Relaxed structures: P63/mmc Na3Sb(10-10) on C2/c Y2SiO5(11-1)

3 cells of Na3Sb(10-10) on 2 of Y2SiO5(11-1), with [0001] along [112]; the film is strained by +1.5% and −0.2% in the plane and +0.0% along its normal. The learned potential PET-MAD placed the film on the substrate, for up to three pairs of terminations. DFT then relaxed up to 6 Å on each side of the interface, with the rest of the substrate held and the rest of the film rigid, and the same atoms of each slab alone.

The strained slab of P63/mmc Na3Sb(10-10) alone (90 Na and 30 Sb atoms), relaxed in r2SCAN+rVV10:
120
Lattice="-0.1044 9.5448 0 -15.8952 0 0 0 0 35.84" pbc="T T F"
Na -12.976 2.651 6.563
Na -7.676 2.657 6.564
Na -2.379 2.659 6.557
Sb -10.326 2.646 8.045
Sb -15.627 2.651 8.045
Sb -5.025 2.65 8.045
Na -10.349 5.747 8.103
Na -15.649 5.757 8.104
Na -5.04 5.754 8.105
Na -15.713 9.09 8.108
Na -10.412 9.084 8.102
Na -5.108 9.086 8.111
Sb -13.029 7.423 9.355
Sb -7.728 7.421 9.352
Sb -2.432 7.424 9.355
Na -12.95 1.057 9.569
Na -7.669 1.056 9.565
Na -2.367 1.067 9.565
Na -13.003 4.238 9.569
Na -7.685 4.234 9.565
Na -2.393 4.23 9.567
Na -15.68 7.414 11.009
Na -10.376 7.408 11.009
Na -5.08 7.416 11.012
Na -15.625 2.627 11.081
Na -5.031 2.646 11.081
Na -10.325 2.65 11.082
Sb -12.977 2.651 12.568
Sb -7.678 2.651 12.568
Sb -2.38 2.651 12.568
Na -13.012 5.837 12.568
Na -7.713 5.837 12.568
Na -2.415 5.837 12.568
Na -13.046 9.011 12.568
Na -7.748 9.011 12.568
Na -2.45 9.011 12.568
Na -15.609 1.064 14.097
Na -10.31 1.064 14.097
Na -5.012 1.064 14.097
Na -15.643 4.238 14.097
Na -10.345 4.238 14.097
Na -5.046 4.238 14.097
Sb -15.678 7.423 14.097
Sb -10.38 7.423 14.097
Sb -5.081 7.423 14.097
Na -12.977 2.651 15.626
Na -7.678 2.651 15.626
Na -2.38 2.651 15.626
Na -13.029 7.423 15.626
Na -7.731 7.423 15.626
Na -2.432 7.423 15.626
Sb -15.626 2.651 17.155
Sb -10.328 2.651 17.155
Sb -5.029 2.651 17.155
Na -15.661 5.837 17.155
Na -10.362 5.837 17.155
Na -5.064 5.837 17.155
Na -15.695 9.011 17.155
Na -10.397 9.011 17.155
Na -5.099 9.011 17.155
Na -12.959 1.064 18.683
Na -7.661 1.064 18.683
Na -2.363 1.064 18.683
Na -12.994 4.238 18.683
Na -7.696 4.238 18.683
Na -2.397 4.238 18.683
Sb -13.029 7.423 18.683
Sb -7.731 7.423 18.683
Sb -2.432 7.423 18.683
Na -15.626 2.651 20.212
Na -10.328 2.651 20.212
Na -5.029 2.651 20.212
Na -15.678 7.423 20.212
Na -10.38 7.423 20.212
Na -5.081 7.423 20.212
Sb -12.977 2.651 21.741
Sb -7.678 2.651 21.741
Sb -2.38 2.651 21.741
Na -13.012 5.837 21.741
Na -7.713 5.837 21.741
Na -2.415 5.837 21.741
Na -13.046 9.011 21.741
Na -7.748 9.011 21.741
Na -2.45 9.011 21.741
Na -15.609 1.064 23.27
Na -10.31 1.064 23.27
Na -5.012 1.064 23.27
Na -15.643 4.238 23.27
Na -10.345 4.238 23.27
Na -5.046 4.238 23.27
Sb -15.678 7.423 23.27
Sb -10.38 7.423 23.27
Sb -5.081 7.423 23.27
Na -12.976 2.643 24.82
Na -7.677 2.643 24.82
Na -2.379 2.643 24.82
Na -13.028 7.411 24.761
Na -7.73 7.411 24.761
Na -2.431 7.411 24.761
Na -15.67 5.834 26.277
Na -10.372 5.834 26.277
Na -5.074 5.834 26.277
Na -15.695 9.005 26.27
Na -10.397 9.005 26.27
Na -5.098 9.005 26.27
Sb -15.627 2.65 26.492
Sb -10.329 2.65 26.492
Sb -5.03 2.65 26.492
Na -12.946 0.991 27.734
Na -7.647 0.991 27.734
Na -2.349 0.991 27.734
Na -13.008 4.304 27.732
Na -7.71 4.304 27.732
Na -2.412 4.304 27.732
Sb -13.026 7.422 27.798
Sb -7.727 7.422 27.798
Sb -2.429 7.422 27.798
Na -15.675 7.432 29.283
Na -10.377 7.432 29.283
Na -5.078 7.432 29.283
